Relaxed structures from a DFT study of the aqueous equilibrium [MoF5(H2O)] + F⁻ ⇌ [MoF6]⁻ + H2O

They can include metastable forms and fragments. Learned potentials proposed many of the starting structures.

A dissolved species (5 F, 2 H, 1 Mo and 1 O atoms, doublet), relaxed in B3LYP-D4 in a continuum of water:
9
pbc="F F F"
Mo -0.453 0.255 0.378
F -1.693 -0.981 -0.359
F -1.827 1.095 1.335
F -0.687 1.353 -1.09
F -0.037 -0.954 1.71
F 0.817 1.461 1.113
O 1.075 -0.653 -0.733
H 1.893 -0.191 -0.994
H 0.913 -1.384 -1.359

A dissolved species (5 F, 4 H, 1 Mo and 2 O atoms, doublet), relaxed in B3LYP-D4 in a continuum of water:
12
pbc="F F F"
Mo 0.226 0.287 0.544
F 1.751 1.351 1.05
F -1.636 -0.034 0.298
F 0.207 -0.301 2.328
F -0.566 1.967 0.967
F 1.64 -0.41 -0.496
O -0.005 -1.927 0.359
O -0.033 1.204 -1.432
H -0.858 -2.265 0.688
H 0.085 -2.26 -0.552
H -0.81 1.778 -1.552
H -0.003 0.61 -2.203

A dissolved species (5 F, 2 H, 1 Mo and 1 O atoms, doublet), relaxed in B3LYP-D4 in a continuum of water:
9
pbc="F F F"
Mo -0.501 -0.076 -0.395
F -1.098 -1.478 0.647
F 0.285 1.338 -1.289
F -1.499 1.132 0.68
F -1.915 -0.191 -1.618
F 0.524 -1.297 -1.434
O 1.084 0.08 0.964
H 1.972 -0.291 0.806
H 1.149 0.782 1.638

A dissolved species (5 F, 2 H, 1 Mo and 1 O atoms, doublet), relaxed in B3LYP-D4 in a continuum of water:
9
pbc="F F F"
Mo -0.447 0.265 0.376
F -1.686 -1.063 -0.182
F -1.793 1.146 1.335
F -0.784 1.246 -1.153
F 0.063 -0.822 1.779
F 0.831 1.555 0.94
O 1.047 -0.689 -0.74
H 1.91 -0.277 -0.933
H 0.859 -1.36 -1.422

A dissolved species with 12 outer waters (5 F, 26 H, 1 Mo and 13 O atoms, doublet), relaxed in B3LYP-D4 in a continuum of water:
45
pbc="F F F"
Mo 0.268 -1.028 3.266
F -0.541 0.613 2.932
F -0.313 -0.852 5.084
F 1.905 -0.113 3.69
F -1.34 -1.95 2.832
F 1.088 -2.638 3.704
O 0.819 -1.154 1.379
H 1.623 -0.583 0.935
H 0.133 -1.388 0.636
O -0.987 2.018 -0.438
H -1.583 1.406 0.051
H -0.361 1.427 -0.911
O 4.352 -1.505 -0.748
H 3.612 -1.889 -1.28
H 4.642 -2.219 -0.16
O 0.837 0.307 -1.794
H 1.099 0.802 -2.586
H 1.553 0.436 -1.125
O -4.293 0.058 -1.669
H -3.827 0.828 -2.069
H -3.84 -0.739 -2.028
O 2.566 0.201 0.291
H 3.36 -0.341 0.04
H 2.816 0.938 0.918
O 2.811 2.116 2.114
H 2.556 1.532 2.85
H 1.984 2.61 1.883
O 2.122 -2.262 -2.209
H 1.59 -2.93 -1.75
H 1.599 -1.437 -2.135
O -0.878 -1.481 -0.48
H -1.596 -0.925 -0.075
H -0.426 -0.884 -1.114
O -2.772 0.144 0.555
H -3.204 -0.04 1.403
H -3.474 0.115 -0.149
O 0.509 3.422 1.404
H 0.669 4.295 1.015
H -0.026 2.933 0.729
O -2.902 -2.281 -2.365
H -2.522 -2.318 -3.256
H -2.135 -2.153 -1.77
O -2.89 2.331 -2.473
H -2.436 2.281 -3.328
H -2.171 2.298 -1.8

A dissolved species (6 F and 1 Mo atoms, charge -1, doublet), relaxed in B3LYP-D4 in a continuum of water:
7
pbc="F F F"
Mo 0 0 0
F -0.082 1.689 -0.835
F -0.685 0.824 1.553
F 0.685 -0.823 -1.553
F 1.783 0.378 0.586
F -1.783 -0.378 -0.586
F 0.082 -1.689 0.834

A dissolved species (6 F and 1 Mo atoms, charge -1, doublet), relaxed in B3LYP-D4 in a continuum of water:
7
pbc="F F F"
Mo 0 0 0
F -1.686 -0.7 -0.383
F -0.477 1.677 -0.781
F 0.478 -1.676 0.782
F 0.677 -0.602 -1.681
F -0.677 0.602 1.681
F 1.686 0.699 0.383

A dissolved species (6 F and 1 Mo atoms, charge -1, doublet), relaxed in B3LYP-D4 in a continuum of water:
7
pbc="F F F"
Mo 0 0 0
F -1.458 0.677 1.008
F 1.036 0.057 1.583
F 1.458 -0.677 -1.008
F 0.453 1.787 -0.439
F -1.037 -0.056 -1.581
F -0.452 -1.788 0.436

A dissolved species with 12 outer waters (6 F, 24 H, 1 Mo and 12 O atoms, charge -1, doublet), relaxed in B3LYP-D4 in a continuum of water:
43
pbc="F F F"
Mo -1.499 1.96 2.27
F -1.71 3.112 0.756
F -2.629 3.089 3.294
F -0.364 0.821 1.274
F -0.055 2.98 2.86
F -2.934 0.918 1.701
F -1.288 0.804 3.811
O -1.169 -2.355 -0.339
H -0.432 -2.311 0.31
H -1.121 -1.493 -0.806
O 1.929 -0.6 -0.768
H 1.682 -1.049 0.074
H 2.182 0.328 -0.545
O -0.528 -0.028 -1.867
H 0.379 -0.266 -1.551
H -0.615 -0.446 -2.755
O -0.271 4.202 -3.813
H -0.976 3.824 -4.36
H -0.252 3.634 -3.006
O 1.053 -2.142 1.353
H 1.569 -2.957 1.447
H 0.92 -1.805 2.275
O -0.827 -1.511 -4.19
H -0.518 -2.32 -3.705
H -0.161 -1.36 -4.877
O 0.701 -1.177 3.887
H -0.009 -0.508 3.905
H 0.407 -1.867 4.503
O 2.297 2.09 -0.307
H 3.016 2.519 -0.794
H 1.468 2.373 -0.765
O 2.631 -2.593 -2.49
H 3.292 -3.152 -2.054
H 2.492 -1.834 -1.873
O -0.123 2.635 -1.546
H -0.716 2.902 -0.819
H -0.355 1.687 -1.729
O 0.027 -3.576 -2.588
H 0.974 -3.309 -2.519
H -0.388 -3.236 -1.761
O -2.963 0.955 6.105
H -2.747 0.194 6.664
H -2.371 0.869 5.337

A dissolved species with 12 outer waters (6 F, 24 H, 1 Mo and 12 O atoms, charge -1, doublet), relaxed in B3LYP-D4 in a continuum of water:
43
pbc="F F F"
Mo -2.291 0.545 -1.165
F -3.32 2.077 -1.327
F -2.937 0.268 0.62
F -1.641 0.774 -2.955
F -0.862 1.589 -0.487
F -3.73 -0.53 -1.842
F -1.274 -1.016 -1.025
O 1.995 -3.231 1.048
H 1.036 -3.417 1.197
H 1.989 -2.445 0.462
O 1.161 0.089 2.158
H 1.714 -0.53 2.688
H 1.339 -0.18 1.227
O -1.266 -1.065 2.482
H -1.899 -0.587 1.916
H -0.397 -0.591 2.368
O -0.726 -3.555 1.474
H -0.937 -4.197 2.169
H -0.968 -2.674 1.855
O 0.331 4.407 -1.837
H 0.615 5.218 -2.284
H 0.428 3.689 -2.513
O 1.586 -0.864 -0.424
H 1.998 -0.136 -0.953
H 0.688 -0.968 -0.777
O 0.709 2.269 -3.517
H 1.412 1.841 -2.975
H -0.078 1.709 -3.393
O 2.624 1.265 -1.764
H 2.56 2.018 -1.118
H 3.551 1.231 -2.047
O -1.991 -1.216 5.142
H -1.525 -1.996 5.48
H -1.728 -1.162 4.193
O 2.124 3.316 -0.069
H 2.853 3.928 0.114
H 1.502 3.817 -0.655
O 2.58 -1.97 3.409
H 3.54 -1.856 3.486
H 2.449 -2.497 2.579
O -4.185 -0.98 -4.612
H -4.979 -1.533 -4.674
H -4.053 -0.851 -3.655
